Relaxed structures from a DFT study of an O vacancy near the interface of Al2O3 on Si(001)

They can include metastable forms and reference structures, such as a clean host or a free molecule. Learned potentials proposed many of the starting structures, and made any amorphous part.

A periodic cell (Al108H8O185Si208, charge +2), relaxed in HSE06:
509
Lattice="10.8885 10.8885 0 -10.8885 10.8885 0 0.0498 0.3116 31.9149" pbc="T T T"
O -1.179 1.686 0.004
O 1.436 4.266 0.055
O -6.869 7.093 0.136
O 4.011 7.096 0.131
O 1.416 15.12 0.069
Si 0.218 5.307 0.549
Si 5.99 10.428 0.501
Si 0.208 16.173 0.537
Si -2.549 2.595 0.577
Si -5.803 5.918 0.556
Si 5.093 5.939 0.56
Si -4.904 10.428 0.564
Si -2.53 13.464 0.567
Si -0.229 0.447 0.723
Si 2.538 3.2 0.713
Si 3.019 8.259 0.723
Si -3.174 8.771 0.674
Si 7.72 8.773 0.658
Si -0.208 11.34 0.682
Si 2.533 14.071 0.709
Si -7.869 8.237 0.753
Si 1.367 6.968 1.818
Si 6.853 12.221 1.85
Si 1.359 17.832 1.821
Si -1.336 4.171 1.894
Si -4.102 6.973 1.854
Si 6.791 6.984 1.853
Si -1.407 9.708 1.893
Si 9.467 9.7 1.914
Si -4.021 12.226 1.871
Si -1.343 15.05 1.89
Si 1.413 1.556 1.974
Si 4.092 4.346 1.991
Si -6.599 9.658 2.038
Si 4.298 9.673 2.002
Si 1.411 12.435 1.971
Si 4.083 15.222 1.989
Si -2.698 5.595 3.176
Si 0.022 8.322 3.18
Si -8.063 11.044 3.249
Si 2.831 11.04 3.232
Si -5.382 13.73 3.161
Si 5.502 13.724 3.154
Si -2.7 16.481 3.169
Si 0.022 19.2 3.184
Si -0.006 2.858 3.336
Si 2.696 5.663 3.317
Si -0.007 13.741 3.332
Si 2.691 16.537 3.322
Si -5.356 8.254 3.398
Si 5.53 8.27 3.378
Si -2.684 11.024 3.37
Si 8.187 11.029 3.365
Si -4.041 4.209 4.541
Si 1.416 9.672 4.548
Si -4.039 15.105 4.545
Si 1.376 4.247 4.644
Si -1.336 6.958 4.561
Si -9.48 9.668 4.555
Si -6.738 12.425 4.601
Si 4.146 12.42 4.591
Si 1.373 15.124 4.647
Si -1.339 17.839 4.56
Si -1.332 1.497 4.689
Si -6.794 6.942 4.683
Si 4.1 6.957 4.673
Si -4.009 9.634 4.714
Si 6.869 9.637 4.706
Si -1.324 12.386 4.697
Si 5.492 5.561 5.946
Si 0.064 0.118 5.964
Si -2.705 2.887 5.978
Si 2.767 2.874 5.963
Si -5.399 5.545 5.951
Si 0.018 5.614 5.967
Si -8.147 8.33 5.981
Si -2.64 8.276 6.016
Si 2.747 8.338 5.975
Si -5.402 11.044 5.985
Si 0.079 11.008 5.965
Si 5.479 11.041 5.975
Si -2.699 13.781 5.979
Si 2.768 13.752 5.961
Si 0.015 16.496 5.966
Si -2.647 19.167 6.003
Si 1.413 1.492 7.317
Si -1.327 4.238 7.323
Si 4.136 4.224 7.311
Si -4.035 6.906 7.324
Si 6.85 6.921 7.324
Si 1.405 6.962 7.323
Si -6.774 9.676 7.331
Si -1.268 9.655 7.333
Si 4.115 9.682 7.33
Si -4.035 12.404 7.341
Si 1.424 12.376 7.327
Si 6.842 12.39 7.332
Si -1.327 15.13 7.333
Si 4.135 15.093 7.316
Si 1.394 17.841 7.329
Si -1.286 20.542 7.329
Si 0.034 2.854 8.666
Si -2.671 5.572 8.701
Si 2.788 5.593 8.662
Si -5.399 8.292 8.663
Si 0.074 8.314 8.701
Si 5.49 8.308 8.668
Si -8.132 11.02 8.691
Si -2.638 11.029 8.666
Si 2.772 11.023 8.704
Si 8.226 11.017 8.665
Si 0.046 13.745 8.668
Si 5.478 13.74 8.682
Si -5.404 13.771 8.679
Si -2.67 16.483 8.698
Si 2.776 16.458 8.659
Si 0.053 19.199 8.696
Si -1.321 1.484 10.043
Si -4.021 4.18 10.028
Si 1.415 4.225 9.993
Si -6.742 6.91 10.025
Si 4.149 6.943 10.041
Si -1.291 6.951 10.026
Si -3.998 9.649 9.997
Si 6.865 9.661 10.026
Si -6.759 12.392 10.003
Si 4.131 12.383 10.042
Si -4.031 15.122 10.034
Si 1.411 15.102 10.019
Si -1.315 17.863 10.046
Si -9.491 9.66 10.062
Si 1.426 9.658 10.074
Si -1.295 12.383 10.057
Si -5.348 11.05 11.309
Si -8.137 13.73 11.344
Si 0.016 0.12 11.427
Si -5.349 5.547 11.372
Si 0.074 5.59 11.358
Si -8.123 8.258 11.366
Si -2.653 8.292 11.387
Si 2.792 8.287 11.414
Si 8.213 8.318 11.422
Si 0.071 11.025 11.439
Si 5.536 11.057 11.375
Si 2.747 13.721 11.385
Si 8.194 13.709 11.418
Si -2.683 13.758 11.386
Si -5.331 16.511 11.41
Si 0.059 16.489 11.357
Si -6.684 9.646 12.582
Si -6.722 15.08 12.63
Si 1.39 1.508 12.732
Si -1.299 4.223 12.672
Si -3.942 6.865 12.736
Si 4.192 9.686 12.683
Si -4.035 12.385 12.749
Si 4.173 15.046 12.677
Si -1.343 15.172 12.691
Si 1.421 6.912 12.763
Si -1.298 9.635 12.772
Si 9.514 9.684 12.825
Si 1.411 12.393 12.82
Si 6.848 12.367 12.844
Si 1.401 17.807 12.761
Si -3.979 17.857 12.843
Si -5.344 8.292 13.928
Si -8.065 10.945 13.912
Si 2.863 5.5 14.003
Si 2.848 16.396 13.994
Si -0.007 2.895 14.068
Si 0.038 8.254 14.144
Si 5.549 8.43 14.108
Si 2.868 10.99 14.085
Si -2.647 11.067 14.129
Si -5.411 13.772 14.079
Si -0.047 13.833 14.055
Si -0.021 19.15 14.112
Si -2.579 5.497 14.152
Si 5.457 13.752 14.169
Si -2.592 16.466 14.211
Si 8.176 11.036 14.288
Si -6.67 6.93 15.242
Si 4.177 6.967 15.254
Si -9.439 9.646 15.268
Si -6.809 12.316 15.349
Si 1.448 15.086 15.348
Si 1.534 4.109 15.356
Si -3.861 9.409 15.371
Si 1.45 9.659 15.384
Si -1.385 12.526 15.52
Si -4.092 15.131 15.501
Si 6.873 15.076 15.509
Si -1.343 1.626 15.561
Si -1.182 6.792 15.58
Si 4.102 12.382 15.579
Si 6.776 9.704 15.724
Si -1.275 17.841 15.666
Si -5.034 11.125 16.231
Si -10.369 11.424 16.425
Si 0.482 11.493 16.431
Si 2.721 19.038 16.515
Si -5.107 5.915 16.646
Si 2.698 8.112 16.615
Si -8.667 13.085 16.582
Si 2.151 13.207 16.585
Si 5.708 5.949 16.682
Si 0.557 16.728 16.734
Si 0.616 5.716 16.76
Si -2.705 7.971 16.917
Si -3.094 13.546 16.939
Si 7.984 13.629 17.044
Si -2.884 19.02 17.018
O 1.614 6.973 17.148
Si 5.609 11.357 17.114
O 1.621 17.936 17.093
O -4.077 12.076 17.228
O -3.976 6.979 17.265
O -4.008 17.825 17.321
O 6.994 12.289 17.518
O -7.317 8.853 17.669
H 4.96 5.381 17.822
O 3.632 8.68 17.79
H 5.03 16.257 17.788
H -10.583 11.079 17.867
H 0.163 11.24 17.868
O 0.535 4.989 18.229
O -1.996 8.675 18.16
O -8.6 13.18 18.238
O 2.126 13.327 18.248
O 0.472 16 18.201
O 8.588 8.794 18.363
O -2.607 3.408 18.455
O -3.074 13.805 18.555
O 5.196 11.331 18.745
Al -3.628 11.88 19.093
Al 1.183 3.604 19.3
O 1.591 10.081 19.307
Al 1.62 11.804 19.312
Al 1.011 14.59 19.308
Al -7.457 8.778 19.391
O -3.896 10.123 19.392
Al -9.146 11.761 19.389
Al 7.054 11.834 19.425
Al 3.731 8.319 19.466
O -9.095 10.01 19.458
O -1.959 11.479 19.498
O 2.631 4.652 19.613
O 8.81 11.551 19.631
O 0.42 2.029 19.72
O 5.402 7.587 19.717
O -5.69 7.746 19.726
Al -2.119 9.61 19.669
O -3.048 5.702 19.817
Al 1.217 6.046 19.753
O 0.359 12.997 19.789
O 2.406 15.64 19.764
Al 1.146 17.019 19.765
Al 8.694 9.641 19.92
O -5.32 15.485 19.913
O 5.349 15.728 19.853
O -2.956 16.404 19.862
O 2.272 7.495 20.002
O 2.223 18.481 20.016
Al -3.281 3.868 20.12
Al -4.717 6.32 20.086
O -0.158 7.183 20.058
O -4.852 12.649 20.079
Al -4.57 17.06 20.103
O -0.203 18.154 20.143
O -6.43 10.047 20.154
Al -3.545 14.64 20.199
Al 0.895 8.794 20.326
O 6.964 10.175 20.259
O 6.571 13.261 20.292
Al -4.897 9.142 20.437
Al 4.421 11.21 20.427
O 2.884 12.058 20.542
O 0.029 15.659 20.516
Al 0.856 19.684 20.459
Al -1.038 1.666 20.649
O 0.421 4.661 20.618
Al -1.791 6.707 20.601
Al -6.239 11.699 20.625
O -7.937 12.198 20.599
Al -1.067 12.455 20.641
Al 3.984 4.436 20.668
O 4.305 9.496 20.654
O -0.668 9.642 20.72
Al 3.884 15.464 20.67
Al -1.702 17.373 20.724
O -2.751 8.216 20.846
O -0.662 20.61 20.807
Al 6.016 8.827 20.932
O -1.807 3.22 21.112
O -2.148 13.78 21.059
O -2.764 18.943 21.059
O 4.119 14.029 21.691
O -4.699 6.615 21.84
O -6.705 14.015 21.828
O 6.168 6.496 21.858
O 5.298 11.671 21.896
O 3.437 5.544 22.041
Al 2.689 12.996 22.044
O 6.941 14.989 22.044
O -0.331 1.008 22.134
Al -0.472 4.58 22.115
O 1.378 9.205 22.114
O -4.527 9.425 22.14
O -0.385 11.76 22.085
Al 5.857 13.452 22.065
O -4.055 14.838 22.093
O 3.464 16.594 22.083
O -1.81 5.802 22.157
O 1.519 14.325 22.21
Al -0.257 15.345 22.228
O 1.382 20.141 22.186
Al -8.004 12.814 22.259
O -1.808 16.455 22.269
O -5.913 11.769 22.359
O 1.596 3.148 22.491
Al -0.257 9.979 22.485
Al -5.157 13.457 22.571
Al -0.266 20.983 22.576
Al -2.857 8.563 22.674
O 6.252 9.173 22.698
Al 4.704 6.472 22.82
Al -6.143 6.678 22.798
Al -2.557 3.203 22.933
Al 8.206 8.439 22.861
Al 6.724 10.988 22.91
O 7.412 12.614 22.895
Al -2.558 13.97 22.895
Al 2.174 4.725 23.029
O 0.721 5.705 23.049
Al 2.252 15.706 23.017
Al -3.678 5.648 23.059
O -0.988 8.372 23.124
Al -4.357 10.929 23.087
O -3.625 12.556 23.052
Al -3.632 16.44 23.134
O 0.756 16.607 23.072
O -0.897 19.195 23.165
O 4.011 7.98 23.271
O 8.399 10.226 23.265
O 2.027 11.969 23.31
O -0.806 13.996 23.332
O -0.815 3.32 23.39
O -6.817 8.2 23.371
Al 2.443 8.775 23.406
O -8.787 11.777 23.417
Al 0.443 2 23.472
Al -8.502 8.818 23.512
O -2.755 10.177 23.504
Al 0.258 12.532 23.647
Al -0.041 7.076 23.937
O -3.334 7.308 23.866
O 5.343 13.697 23.979
O 5.461 16.565 24.042
Al -0.012 17.924 24
O -3.227 18.042 23.961
O -5.389 16.44 24.066
O -2.924 4.46 24.275
Al 4.991 9.244 24.252
O -0.248 10.808 24.279
O -5.65 13.649 24.283
O -2.906 15.19 24.29
O -0.085 21.622 24.334
O 2.983 15.038 24.438
O 2.966 4.2 24.506
O 5.775 10.878 24.478
O 1.43 7.922 24.586
O 3.232 9.897 24.559
O 1.449 18.719 24.628
O -5.332 10.748 24.65
Al 4.755 15.159 24.718
Al -6.191 9.201 24.759
Al 9.154 10.457 24.89
Al -6.192 15.178 24.889
O -7.888 9.734 24.98
Al -1.826 10.397 24.96
Al 2.188 11.375 25.065
Al 5.114 12.368 25.071
Al -9.067 11.362 25.168
O 0.903 2.168 25.291
Al -6.001 12.256 25.28
O -0.657 6.207 25.356
O 1.004 12.924 25.364
O -0.657 17.026 25.365
Al -2.035 5.116 25.605
Al -3.506 7.694 25.57
O 5.679 8.324 25.627
O 3.464 12.511 25.631
Al -2.046 15.939 25.604
Al 7.366 7.682 25.652
O 8.54 9.03 25.73
O -5.169 8.297 25.836
O -7.648 12.443 25.778
Al 2.227 3.201 25.916
O -2.348 8.982 25.89
Al 2.309 14.056 25.857
O 8.543 11.479 26.213
Al 1.932 8.423 26.251
O -2.42 11.455 26.266
Al 1.934 19.373 26.274
O -3.186 6.179 26.444
O 1.463 10.227 26.416
O -3.209 16.974 26.435
O 4.484 15.255 26.496
O 1.795 4.947 26.589
O -9.633 10.249 26.558
O 5.873 12.915 26.576
O -6.458 15.26 26.627
O 1.839 15.799 26.599
O -5.156 12.816 26.723
O -1.067 4.267 26.838
O 3.423 7.453 26.774
O -1.049 15.097 26.809
O 3.428 18.365 26.798
Al 0.253 16.635 26.934
Al 0.224 5.763 26.962
Al 3.397 16.626 27.094
Al 3.313 5.732 27.168
O 0.76 7.526 27.227
Al 7.346 12.256 27.204
O 0.731 18.415 27.209
Al -3.608 12.237 27.256
Al 5.165 8.12 27.421
Al 8.172 9.738 27.388
Al -2.702 9.736 27.525
Al -5.64 8.126 27.62
O 7.189 8.266 27.659
Al 0.411 10.877 27.736
O 2.739 13.765 27.712
Al 4.718 13.762 27.687
O 2.664 2.922 27.825
Al -6.244 13.763 27.819
Al 0.297 21.732 27.901
Al -1.244 3.015 28.034
O -3.692 8.323 27.975
O -0.946 9.744 28.014
Al -1.262 13.861 28
O -1.058 20.595 28.066
Al -3.283 6.603 28.205
O 7.014 10.882 28.224
O 7.94 13.545 28.195
O -2.98 13.556 28.18
Al -3.319 17.458 28.171
O -5.274 6.499 28.293
O 5.602 6.539 28.271
O -3.878 10.904 28.34
O -0.295 12.414 28.328
O -0.338 1.537 28.405
O 4.66 9.428 28.384
O -1.45 6.874 28.533
Al -0.269 8.145 28.538
O -6.264 9.469 28.452
O -1.507 17.764 28.548
Al -0.306 19.008 28.526
O 0.481 5.218 28.722
O 0.471 16.112 28.684
O 4.411 12.243 28.779
Al 1.876 15.086 28.81
O 3.265 5.303 28.942
O 1.783 10.946 28.932
O -6.548 12.264 28.907
O 3.292 16.156 28.859
Al 1.862 4.205 29.002
O -9.155 10.947 29.014
Al -8.275 12.44 29.029
Al 2.686 12.439 28.951
O -5.328 14.675 29.04
O 5.585 14.653 28.98
Al 5.422 10.753 29.137
Al -5.493 10.784 29.222
O -2.95 5.233 29.307
O -2.968 16.107 29.299
Al 4.975 5.422 29.466
Al 4.967 16.257 29.456
Al -3.632 14.525 29.568
Al 7.268 14.531 29.559
Al -1.114 16.286 29.631
O -1.034 3.533 29.725
Al -1.106 5.418 29.658
O -1.026 14.394 29.683
O 0.562 8.579 29.926
O 1.621 13.6 29.858
O 0.54 19.477 29.897
O 1.572 2.695 29.98
Al -0.112 2.081 30.243
Al -0.053 12.971 30.173
Al -9.527 9.932 30.444
Al 1.391 9.954 30.388
O 5.689 10.914 30.85
O -5.227 10.933 30.925
O 0.388 11.337 31.034
O -10.553 11.304 31.078
O 5.498 16.434 31.062
O -5.354 16.481 31.064
O -0.621 6.027 31.199
H -2.715 8.718 31.201
H 8.207 8.705 31.197
O -3.37 14.049 31.184
O 7.512 14.064 31.184
O -0.622 16.885 31.177
O 2.607 9.628 31.515
H -7.489 13.784 31.544
H 3.377 13.755 31.534
O -8.307 9.607 31.561
O -1.113 12.882 31.891
